Relaxed surfaces of CaBe2Zn9 (I41/amd)

Miller indices refer to the conventional cell with roughly a = 10.2 Å, c = 6.7 Å. A slab's termination, or an adsorbate's site, needn't be the most stable one. Unless it was free, the lattice is the bulk crystal's, which may come from another functional.

A (110) slab (16 Be, 8 Ca and 72 Zn atoms), relaxed in r2SCAN:
96
Lattice="6.5277 0 0 0 14.5 0 0 0 29.52" pbc="T T F"
Ca 0.816 12.687 7.634
Zn 4.08 12.687 7.73
Zn 5.252 0.47 8.059
Zn 2.907 10.405 8.059
Zn 5.971 2.867 8.358
Zn 2.189 8.008 8.358
Zn 1.254 1.19 8.626
Zn 0.378 9.685 8.626
Zn 3.515 2.256 8.665
Zn 4.645 8.619 8.665
Be 1.54 3.493 9.337
Be 0.092 7.382 9.337
Be 4.918 10.885 9.385
Be 3.242 14.49 9.385
Zn 6.17 4.932 9.696
Zn 1.989 5.943 9.696
Zn 2.861 12.084 9.971
Zn 5.299 13.291 9.971
Zn 3.67 4.153 10.318
Zn 4.49 6.722 10.318
Zn 0.421 11.394 10.545
Zn 1.211 13.981 10.545
Zn 2.42 1.806 11.148
Zn 5.74 9.069 11.148
Ca 5.671 1.787 11.204
Ca 2.489 9.088 11.204
Zn 1.228 4.164 11.679
Zn 0.404 6.711 11.679
Zn 4.513 11.408 11.776
Zn 3.647 13.967 11.776
Zn 5.27 4.851 12.268
Zn 2.889 6.024 12.268
Zn 2.028 12.109 12.45
Zn 6.131 13.266 12.45
Be 3.274 3.605 12.881
Be 4.885 7.27 12.881
Be 1.62 0.003 12.979
Be 0.012 10.872 12.979
Zn 3.651 1.227 13.526
Zn 1.231 2.397 13.485
Zn 0.401 8.478 13.485
Zn 4.509 9.648 13.526
Zn 5.3 3.095 14.121
Zn 2.859 7.78 14.121
Zn 6.124 0.532 14.212
Zn 2.036 10.343 14.212
Ca 0.816 5.437 14.684
Zn 4.08 5.437 14.702
Zn 0.816 12.687 14.818
Ca 4.08 12.687 14.836
Zn 2.86 3.093 15.308
Zn 5.299 7.782 15.308
Zn 2.036 0.53 15.399
Zn 6.123 10.345 15.399
Zn 4.495 1.228 16.035
Zn 0.387 2.398 15.994
Zn 1.245 8.477 15.994
Zn 3.664 9.647 16.035
Be 4.884 3.622 16.541
Be 3.276 7.253 16.541
Be 0.01 0.02 16.639
Be 1.622 10.855 16.639
Zn 2.868 4.859 17.07
Zn 5.292 6.016 17.07
Zn 6.153 12.101 17.252
Zn 2.007 13.274 17.252
Zn 0.383 4.158 17.744
Zn 1.249 6.717 17.744
Zn 3.668 11.414 17.841
Zn 4.492 13.961 17.841
Ca 2.407 1.838 18.316
Ca 5.753 9.037 18.316
Zn 5.684 1.819 18.372
Zn 2.476 9.056 18.372
Zn 4.475 4.144 18.975
Zn 3.685 6.731 18.975
Zn 1.226 11.403 19.202
Zn 0.406 13.972 19.202
Zn 2.035 4.834 19.549
Zn 6.124 6.041 19.549
Zn 5.253 12.182 19.824
Zn 2.907 13.193 19.824
Be 6.505 3.635 20.135
Be 1.654 7.24 20.135
Be 4.804 0.132 20.183
Be 3.356 10.743 20.183
Zn 0.251 1.369 20.855
Zn 4.517 2.435 20.894
Zn 3.642 8.44 20.894
Zn 1.381 9.506 20.855
Zn 2.707 0.758 21.162
Zn 5.453 10.117 21.162
Zn 1.988 3.155 21.461
Zn 6.171 7.72 21.461
Zn 0.816 5.437 21.79
Ca 4.08 5.437 21.885

A (110) slab (8 Be, 4 Ca and 36 Zn atoms), relaxed in r2SCAN with the first 20 atoms held:
48
Lattice="6.5277 0 0 3.2639 7.25 0 0 0 28.9373" pbc="T T F"
Zn 7.753 4.164 11.718
Zn 6.934 6.711 11.718
Zn 5.302 4.855 12.408
Zn 2.857 6.02 12.408
Be 1.632 0 12.947
Be 3.264 3.625 12.947
Zn 3.671 1.23 13.487
Zn 1.225 2.395 13.487
Zn 6.121 0.539 14.177
Zn 5.302 3.086 14.177
Zn 4.08 5.437 14.76
Ca 7.344 5.437 14.76
Zn 2.039 0.539 15.343
Zn 2.857 3.086 15.343
Zn 4.489 1.23 16.033
Zn 6.934 2.395 16.033
Be 0 0 16.572
Be 4.896 3.625 16.572
Zn 2.857 4.855 17.112
Zn 5.302 6.02 17.112
Ca 4.08 5.437 7.601
Zn 7.344 5.437 7.688
Zn 5.32 0.567 8.035
Zn 6.104 3.058 8.035
Zn 1.275 1.264 8.623
Zn 3.621 2.361 8.623
Be 3.28 0.054 9.318
Be 1.616 3.571 9.318
Zn 6.112 4.826 9.9
Zn 8.576 6.049 9.9
Zn 3.668 4.134 10.502
Zn 4.492 6.741 10.502
Zn 2.448 1.812 11.117
Ca 5.712 1.812 11.139
Zn 6.921 4.175 17.777
Zn 7.766 6.7 17.777
Ca 2.448 1.812 18.283
Zn 5.712 1.812 18.34
Zn 4.473 4.173 19.085
Zn 3.687 6.702 19.085
Zn 8.523 4.936 19.705
Zn 6.165 5.939 19.705
Be 4.854 0.057 20.118
Be 6.57 3.568 20.118
Zn 6.814 1.272 20.822
Zn 4.61 2.353 20.822
Zn 2.806 0.641 21.127
Zn 2.089 2.984 21.127

A (210) slab (20 Be, 10 Ca and 90 Zn atoms), relaxed in r2SCAN:
120
Lattice="6.5277 0 0 0 22.9265 0 0 0 26.4833" pbc="T T F"
Be 6.495 2.6 7.86
Zn 2.709 9.408 8
Zn 0.579 20.878 8.03
Zn 4.527 1.399 8.307
Zn 5.33 12.751 8.434
Zn 2.039 6.993 8.477
Zn 0.253 8.796 8.493
Zn 1.248 18.48 8.539
Zn 3.036 20.302 8.535
Zn 0.307 0.336 8.57
Ca 4.147 4.569 8.646
Zn 2.986 11.764 8.636
Zn 2.065 2.201 8.713
Zn 0.859 4.544 8.723
Zn 4.508 7.824 8.711
Be 4.839 10.258 8.719
Zn 1.19 13.731 8.739
Ca 5.66 16.101 8.724
Be 4.986 21.738 8.718
Zn 5.3 19.314 8.793
Zn 2.22 16.07 8.884
Zn 0.519 11.145 9.265
Zn 2.853 22.672 9.326
Be 6.485 6.736 9.682
Zn 3.589 14.021 9.789
Be 3.307 18.242 9.776
Zn 6.075 2.52 10.178
Zn 5.29 0.123 10.742
Zn 2.029 5.838 10.7
Zn 3.612 2.047 10.799
Zn 4.485 11.601 10.768
Zn 6.102 13.559 10.842
Zn 1.227 17.395 10.836
Zn 5.642 9.179 10.93
Zn 4.461 6.74 11.037
Ca 2.423 9.168 11.016
Zn 1.985 12.433 11.033
Zn 4.159 20.646 10.987
Zn 1.274 0.915 11.083
Be 1.615 3.386 11.057
Zn 6.134 4.789 11.117
Be 1.638 14.859 11.086
Zn 3.682 16.196 11.117
Zn 5.319 18.228 11.132
Ca 0.867 20.654 11.052
Zn 3.666 4.314 11.941
Be 0.027 11.384 11.961
Zn 6.145 15.793 11.992
Be 3.255 22.858 12.047
Zn 0.375 7.121 12.166
Zn 2.905 18.605 12.253
Zn 4.508 10.48 12.995
Zn 5.29 21.941 13.014
Zn 1.226 4.719 13.108
Zn 2.874 6.683 13.071
Zn 2.42 2.293 13.242
Ca 5.686 2.293 13.242
Be 4.892 8.016 13.196
Zn 0.882 13.756 13.242
Ca 4.058 13.756 13.242
Zn 2.055 16.162 13.158
Zn 0.398 18.161 13.165
Zn 0.398 9.351 13.318
Zn 2.055 11.35 13.325
Be 4.892 19.495 13.287
Zn 2.874 20.829 13.412
Zn 1.226 22.793 13.375
Zn 5.29 5.571 13.47
Zn 4.508 17.032 13.488
Zn 2.905 8.907 14.23
Zn 0.375 20.391 14.318
Be 3.255 4.653 14.436
Zn 3.666 0.272 14.542
Zn 6.145 11.719 14.491
Be 0.027 16.128 14.522
Be 1.615 1.199 15.426
Zn 1.274 3.67 15.4
Ca 0.867 6.858 15.431
Zn 5.319 9.284 15.352
Zn 3.682 11.316 15.367
Be 1.638 12.653 15.397
Zn 4.461 20.771 15.446
Zn 6.134 22.723 15.367
Zn 4.159 6.865 15.496
Zn 1.985 15.079 15.45
Ca 2.423 18.343 15.467
Zn 1.227 10.117 15.647
Zn 6.102 13.952 15.642
Zn 5.642 18.333 15.553
Zn 3.612 2.539 15.684
Zn 5.29 4.462 15.742
Zn 4.485 15.911 15.715
Zn 2.029 21.674 15.783
Zn 6.075 2.065 16.305
Be 3.307 9.27 16.707
Zn 3.589 13.491 16.695
Be 6.485 20.776 16.802
Zn 2.853 4.84 17.157
Zn 0.519 16.366 17.218
Zn 2.22 11.442 17.599
Zn 5.3 8.198 17.69
Zn 1.19 13.781 17.745
Zn 0.859 0.041 17.76
Ca 4.147 0.016 17.837
Zn 2.065 2.385 17.77
Be 4.986 5.774 17.765
Ca 5.66 11.411 17.759
Zn 2.986 15.748 17.847
Be 4.839 17.254 17.764
Zn 4.508 19.688 17.773
Zn 0.307 4.249 17.913
Zn 3.036 7.21 17.949
Zn 1.248 9.032 17.944
Zn 5.33 14.761 18.049
Zn 0.253 18.716 17.991
Zn 2.039 20.518 18.007
Zn 4.527 3.186 18.176
Zn 0.579 6.634 18.454
Zn 2.709 18.104 18.484
Be 6.495 1.986 18.623

A (310) slab (16 Be, 8 Ca and 72 Zn atoms), relaxed in r2SCAN with the first 38 atoms held:
96
Lattice="6.5277 0 0 3.2639 16.2115 0 0 0 28.8481" pbc="T T F"
Zn 5.302 8.868 11.784
Zn 7.753 9.795 12.093
Zn 2.857 7.826 12.306
Zn 6.934 5.144 12.441
Be 4.896 6.485 12.373
Be 3.264 14.59 12.373
Zn 2.039 3.174 12.654
Zn 4.489 4.101 12.962
Zn 3.671 10.316 13.136
Zn 0.816 0.811 13.184
Ca 4.08 0.811 13.184
Zn 6.934 7.517 13.232
Zn 7.753 13.731 13.406
Zn 5.302 14.658 13.715
Zn 3.671 12.689 13.927
Be 6.528 3.242 13.995
Be 8.16 11.348 13.995
Zn 6.121 10.007 14.062
Zn 4.489 8.038 14.275
Zn 2.039 8.965 14.584
Ca 2.448 5.674 14.805
Zn 5.712 5.674 14.805
Zn 9.385 15.179 14.757
Zn 6.121 12.38 14.854
Zn 2.039 2.383 15.027
Zn 4.489 3.31 15.336
Zn 6.121 1.341 15.548
Be 1.632 0 15.616
Be 6.528 8.106 15.616
Zn 6.934 14.87 15.684
Zn 8.566 12.901 15.896
Zn 4.489 13.828 16.205
Zn 6.934 3.831 16.378
Ca 4.08 10.537 16.426
Zn 7.344 10.537 16.426
Zn 3.671 1.032 16.475
Zn 4.489 7.247 16.648
Zn 2.039 8.174 16.957
Be 3.366 0.473 7.819
Ca 5.726 2.448 8.381
Zn 8.571 15.495 8.42
Zn 2.57 2.536 8.456
Zn 5.957 12.026 8.616
Zn 1.263 0.15 8.723
Zn 6.261 14.481 8.808
Be 3.285 4.874 9.243
Zn 3.491 11.508 9.209
Be 8.083 12.957 9.21
Zn 5.265 9.694 9.42
Zn 7.751 10.54 9.59
Zn 3.71 13.98 9.662
Ca 7.388 7.31 9.931
Zn 1.236 4.102 10.021
Zn 4.111 7.218 9.98
Zn 3.737 0.636 10.141
Zn 5.35 4.968 10.335
Be 3.212 9.601 10.672
Zn 6.205 0.262 10.8
Be 1.653 1.655 10.77
Zn 3.695 3.029 10.753
Zn 7.787 14.554 11.007
Zn 5.265 15.387 11.255
Zn 2.843 5.461 11.543
Zn 6.158 2.691 11.588
Ca 5.674 12.198 11.621
Zn 8.904 12.19 11.574
Be 4.9 4.895 17.133
Zn 6.965 6.202 17.155
Zn 2.859 3.575 17.296
Be 6.531 12.978 17.269
Zn 1.248 1.566 17.556
Zn 5.333 2.412 17.762
Zn 5.65 15.394 18.048
Ca 8.964 15.384 17.961
Zn 6.095 8.641 18.101
Zn 2.969 5.927 18.255
Zn 8.535 12.197 18.293
Zn 4.501 13.018 18.538
Be 8.2 9.745 18.806
Zn 6.082 10.989 18.838
Be 3.247 1.8 18.92
Zn 3.633 8.39 18.988
Zn 5.357 6.355 19.26
Zn 7.776 7.335 19.444
Zn 4.328 4.04 19.479
Ca 0.897 4.029 19.647
Zn 3.602 10.76 19.819
Zn 7.059 13.78 19.947
Zn 1.234 0.866 20.024
Zn 5.31 1.74 20.204
Be 4.836 14.702 20.354
Zn 6.77 16.192 20.439
Zn 7.763 11.369 20.664
Zn 2.998 13.191 20.666
Zn 5.322 12.286 20.953
Zn 9.23 15.624 20.972

A (001) slab (16 Be, 8 Ca and 72 Zn atoms), relaxed in r2SCAN with the first 34 atoms held:
96
Lattice="10.253 0 0 0 10.253 0 0 0 28.0754" pbc="T T F"
Zn 3.876 5.615 11.997
Zn 6.377 5.615 11.997
Zn 3.876 9.765 11.997
Zn 6.377 9.765 11.997
Ca 5.127 2.563 12.406
Zn 0 7.69 12.406
Zn 2.075 1.312 12.815
Zn 8.178 1.312 12.815
Zn 2.075 3.814 12.815
Zn 8.178 3.814 12.815
Be 0 0 13.222
Be 0 5.127 13.222
Zn 2.075 6.439 13.628
Zn 8.178 6.439 13.628
Zn 2.075 8.941 13.628
Zn 8.178 8.941 13.628
Zn 0 2.563 14.038
Ca 5.127 7.69 14.038
Zn 3.876 0.488 14.447
Zn 6.377 0.488 14.447
Zn 3.876 4.638 14.447
Zn 6.377 4.638 14.447
Be 2.563 2.563 14.854
Be 7.69 2.563 14.854
Zn 1.251 0.488 15.26
Zn 9.002 0.488 15.26
Zn 1.251 4.638 15.26
Zn 9.002 4.638 15.26
Zn 5.127 2.563 15.67
Ca 0 7.69 15.67
Zn 3.052 6.439 16.079
Zn 7.201 6.439 16.079
Zn 3.052 8.941 16.079
Zn 7.201 8.941 16.079
Zn 0 2.563 7.89
Zn 3.792 0.671 8.041
Zn 6.461 0.671 8.041
Zn 3.792 4.456 8.041
Zn 6.461 4.456 8.041
Be 2.346 2.563 8.438
Be 7.907 2.563 8.438
Zn 1.269 0.402 8.557
Zn 8.984 0.402 8.557
Zn 1.269 4.725 8.557
Zn 8.984 4.725 8.557
Ca 0 7.69 9.023
Zn 5.127 2.563 9.172
Zn 3.054 6.435 9.438
Zn 7.199 6.435 9.438
Zn 3.054 8.944 9.438
Zn 7.199 8.944 9.438
Be 5.127 0.072 10.002
Be 5.127 5.055 10.002
Zn 2.977 1.311 10.419
Zn 7.276 1.311 10.419
Zn 2.977 3.815 10.419
Zn 7.276 3.815 10.419
Zn 5.127 7.69 10.693
Ca 0 2.563 10.815
Zn 1.249 5.648 11.155
Zn 9.004 5.648 11.155
Zn 1.249 9.732 11.155
Zn 9.004 9.732 11.155
Be 2.613 7.69 11.552
Be 7.64 7.69 11.552
Be 5.127 5.168 16.47
Be 5.127 10.211 16.47
Zn 3.077 1.314 16.922
Zn 7.176 1.314 16.922
Zn 3.077 3.813 16.922
Zn 7.176 3.813 16.922
Zn 5.127 7.69 17.31
Ca 0 2.563 17.447
Zn 1.265 5.57 17.697
Zn 8.988 5.57 17.697
Zn 1.265 9.809 17.697
Zn 8.988 9.809 17.697
Be 2.527 7.69 18.078
Be 7.726 7.69 18.078
Zn 3.875 5.581 18.594
Zn 6.378 5.581 18.594
Zn 3.875 9.799 18.594
Zn 6.378 9.799 18.594
Ca 5.127 2.563 19.039
Zn 0 7.69 18.997
Zn 2.097 1.314 19.552
Zn 8.156 1.314 19.552
Zn 2.097 3.813 19.552
Zn 8.156 3.813 19.552
Be 0 5.13 19.66
Be 0 10.249 19.66
Zn 2 6.38 20.125
Zn 8.253 6.38 20.125
Zn 2 9 20.125
Zn 8.253 9 20.125
Ca 5.127 7.69 20.458

A (211) slab (12 Be, 6 Ca and 54 Zn atoms), relaxed in r2SCAN with the first 28 atoms held:
72
Lattice="7.9508 0 0 3.9313 11.5013 0 0 0 26.4768" pbc="T T F"
Zn 4.3 1.969 11.048
Zn 3.953 6.893 11.127
Zn 7.899 5.039 11.262
Zn 7.622 9.327 11.463
Ca 1.318 2.298 12.065
Zn 3.924 4.36 12.099
Zn 6.286 3.361 12.178
Be 3.975 0 12.534
Zn 6.326 0.815 12.502
Be 1.966 5.751 12.534
Be 5.941 5.751 12.534
Zn 5.556 10.686 12.567
Zn 5.596 8.141 12.891
Zn 7.958 7.142 12.969
Ca 10.564 9.204 13.003
Zn 4.26 2.175 13.606
Zn 3.983 6.462 13.806
Zn 7.929 4.608 13.941
Zn 7.582 9.532 14.02
Zn 7.939 0.264 14.333
Zn 2.624 4.125 14.299
Be 6.611 2.31 14.41
Zn 2.647 0.496 14.521
Zn 5.283 4.357 14.488
Zn 9.571 6.59 14.8
Zn 5.293 0.013 14.879
Zn 5.22 9.66 15.014
Zn 1.011 2.446 15.215
Zn 2.698 0.451 7.732
Ca 7.921 9.129 8.37
Zn 4.928 10.29 8.356
Zn 10.544 11.387 8.386
Zn 4.873 7.738 8.689
Be 4.617 1.093 8.834
Zn 8.291 5.956 8.845
Be 0.707 1.153 8.939
Be 2.715 6.842 8.949
Zn 2.731 2.512 9.076
Zn 8.355 3.476 9.094
Ca 5.327 4.549 9.205
Zn 10.887 9.086 9.646
Zn 6.663 1.859 10.008
Zn 2.342 4.835 10.151
Zn 6.601 11.484 10.331
Zn 6.585 7.15 10.494
Be 5.292 9.21 10.649
Zn 9.253 10.963 10.559
Zn 9.264 7.419 10.742
Zn 3.945 11.202 10.753
Ca 6.641 6.928 15.787
Zn 3.604 7.986 15.862
Zn 9.187 8.976 15.883
Be 9.168 4.678 16.214
Zn 3.672 5.471 16.217
Be 7.212 10.313 16.218
Be 11.227 10.37 16.256
Zn 6.836 3.721 16.431
Zn 6.936 1.232 16.678
Zn 1.338 0.281 16.823
Ca 3.978 2.292 16.789
Zn 9.526 6.844 17.497
Zn 9.328 11.018 17.634
Zn 5.267 9.215 17.71
Zn 1.042 2.693 17.816
Zn 5.274 4.961 18.135
Be 4.027 7 18.072
Zn 7.992 8.848 18.17
Zn 10.682 8.976 18.227
Zn 7.872 5.086 18.276
Zn 2.608 4.641 18.388
Zn 7.022 11.197 18.454
Zn 6.316 7.128 18.795

A (321) slab (16 Be, 8 Ca and 72 Zn atoms), relaxed in r2SCAN with the first 38 atoms held:
96
Lattice="7.9508 0 0 1.2516 16.553 0 0 0 25.4387" pbc="T T F"
Zn 2.92 8.212 10.884
Zn 8.231 12.783 11.047
Zn 1.284 10.268 11.118
Zn 3.943 10.537 11.249
Ca 5.293 3.719 11.311
Zn 0.325 2.659 11.442
Zn 7.855 15.35 11.528
Be 0.67 0.25 11.637
Be 4.645 0.25 11.637
Be 5.271 8.526 11.637
Zn 2.687 1.703 11.745
Zn 2.267 14.394 11.831
Zn 6.6 6.516 12.025
Ca 5.249 13.334 11.963
Zn 2.311 4.27 12.227
Zn 1.307 6.784 12.156
Zn 7.622 8.841 12.39
Zn 3.953 6.395 12.615
Zn 6.662 1.231 12.715
Zn 2.307 11.989 12.724
Be 7.907 11.202 12.94
Zn 7.899 4.62 13.166
Zn 5.556 10.415 13.157
Zn 3.909 16.009 13.266
Zn 8.191 13.563 13.491
Zn 4.3 1.581 13.654
Zn 6.555 15.619 13.725
Ca 2.614 9.07 13.918
Zn 1.263 15.888 13.856
Zn 5.596 8.01 14.05
Zn 3.924 4.148 14.136
Be 1.966 5.601 14.244
Be 5.941 5.601 14.244
Be 2.591 13.878 14.244
Zn 6.286 3.192 14.438
Zn 7.958 7.054 14.352
Ca 1.318 2.132 14.57
Zn 3.92 11.867 14.632
Zn 7.484 1.302 7.623
Be 5.401 0.521 7.94
Zn 6.591 10.667 8.139
Zn 4.246 16.193 8.052
Zn 5.655 2.889 8.165
Zn 1.358 5.417 8.28
Zn 2.913 7.407 8.419
Zn 4.048 4.923 8.539
Zn 6.627 5.141 8.613
Ca 1.292 14.882 8.678
Zn 2.505 10.011 8.836
Zn 4.293 13.822 8.84
Zn 6.644 12.927 9.036
Be 7.962 3.219 9.052
Zn 4.872 9.139 9.105
Be 8.528 11.419 9.065
Be 4.608 11.525 9.167
Zn 1.327 1.194 9.306
Ca 7.916 8.042 9.333
Zn 3.978 1.508 9.477
Zn 6.257 15.402 9.531
Zn 2.357 3.49 9.739
Zn 5.06 6.756 9.961
Zn 2.606 12.373 10.012
Zn 6.603 1.017 10.127
Be 2.74 5.815 10.431
Zn 8.207 5.058 10.594
Zn 3.891 15.852 10.607
Zn 6.591 10.69 10.792
Zn 6.559 12.157 14.758
Zn 7.553 9.601 14.874
Zn 4.898 14.21 15.017
Zn 1.254 11.681 15.08
Zn 6.342 0.8 15.283
Be 3.864 0.051 15.459
Zn 3.998 6.503 15.465
Zn 5.236 10.056 15.886
Zn 2.783 15.662 15.922
Zn 7.923 4.836 15.995
Zn 4.245 2.421 16.226
Zn 1.602 6.935 16.318
Zn 2.639 4.471 16.359
Zn 5.384 4.647 16.49
Ca 7.88 14.356 16.567
Be 3.212 10.887 16.703
Be 6.655 2.673 16.797
Zn 3.484 8.566 16.83
Be 7.258 10.958 16.83
Zn 2.973 13.267 16.792
Zn 1.165 9.417 16.92
Ca 6.548 7.559 17.08
Zn 5.349 12.412 17.061
Zn 7.905 0.686 17.292
Zn 2.576 0.879 17.377
Zn 0.988 2.932 17.436
Zn 4.929 14.999 17.474
Zn 5.259 0.455 17.604
Zn 1.25 11.723 17.73

A (301) slab (16 Be, 8 Ca and 72 Zn atoms), relaxed in r2SCAN with the first 39 atoms held:
96
Lattice="10.253 0 0 5.1265 11.0524 0 0 0 27.5097" pbc="T T F"
Zn 5.615 7.449 11.89
Zn 9.765 7.449 11.89
Zn 11.566 9.277 11.917
Zn 14.067 9.277 11.917
Ca 7.69 5.06 12.052
Zn 6.439 9.997 12.295
Zn 8.941 9.997 12.295
Be 7.69 0.257 12.43
Zn 1.312 1.569 12.566
Zn 3.814 1.569 12.566
Ca 12.816 6.506 12.809
Zn 6.439 2.289 12.943
Zn 8.941 2.289 12.943
Zn 4.638 4.117 12.97
Zn 10.741 4.117 12.97
Zn 7.69 7.952 13.566
Zn 5.615 0.008 13.782
Zn 9.765 0.008 13.782
Be 2.563 3.148 13.944
Be 5.127 8.675 13.944
Be 10.253 8.675 13.944
Zn 5.615 6.288 14.107
Zn 9.765 6.288 14.107
Zn 12.816 9.397 14.323
Zn 4.638 2.179 14.918
Zn 10.741 2.179 14.918
Zn 6.439 4.007 14.945
Zn 8.941 4.007 14.945
Ca 7.69 10.843 15.079
Zn 3.814 4.728 15.322
Zn 11.566 4.728 15.322
Be 7.69 6.04 15.458
Zn 3.814 7.352 15.594
Zn 11.566 7.352 15.594
Ca 7.69 1.237 15.836
Zn 6.439 8.073 15.971
Zn 8.941 8.073 15.971
Zn 4.638 9.9 15.998
Zn 10.741 9.9 15.998
Zn 12.816 7.523 7.587
Zn 5.442 10.497 7.74
Zn 9.938 10.497 7.74
Zn 4.555 5.885 8.03
Zn 10.825 5.885 8.03
Be 4.886 8.21 7.951
Be 10.493 8.21 7.951
Zn 7.69 8.954 8.313
Zn 5.445 1.669 8.727
Zn 9.934 1.669 8.727
Zn 3.846 3.588 8.839
Zn 11.534 3.588 8.839
Ca 12.816 10.318 8.912
Zn 6.422 4.182 9.139
Zn 8.957 4.182 9.139
Zn 6.445 6.851 9.363
Zn 8.934 6.851 9.363
Be 2.563 5.513 9.546
Ca 2.563 0.762 9.728
Zn 3.797 7.544 10.03
Zn 11.582 7.544 10.03
Zn 5.603 9.344 9.975
Zn 9.777 9.344 9.975
Zn 7.69 2.181 10.409
Zn 4.71 5.278 10.752
Zn 10.67 5.278 10.752
Be 5.18 2.891 10.908
Be 10.2 2.891 10.908
Be 7.69 8.353 10.926
Zn 5.649 0.525 11.035
Zn 9.731 0.525 11.035
Zn 2.563 3.616 11.271
Zn 2.563 2.641 16.466
Be 5.179 3.383 16.936
Be 10.201 3.383 16.936
Zn 5.564 5.8 16.907
Zn 9.815 5.8 16.907
Be 12.816 8.858 17.06
Zn 4.713 1.028 17.246
Zn 10.666 1.028 17.246
Zn 7.69 4.187 17.242
Zn 4.722 8.056 17.991
Zn 10.657 8.056 17.991
Ca 12.816 5.644 18.123
Zn 6.446 9.86 18.086
Zn 8.934 9.86 18.086
Be 2.563 0.803 18.188
Zn 11.565 10.505 18.34
Zn 14.068 10.505 18.34
Zn 6.436 2.102 18.774
Zn 8.944 2.102 18.774
Zn 1.335 2.777 18.919
Zn 3.792 2.777 18.919
Ca 7.69 7.014 18.865
Zn 5.595 4.531 19.1
Zn 9.784 4.531 19.1
Be 7.69 3.897 19.652
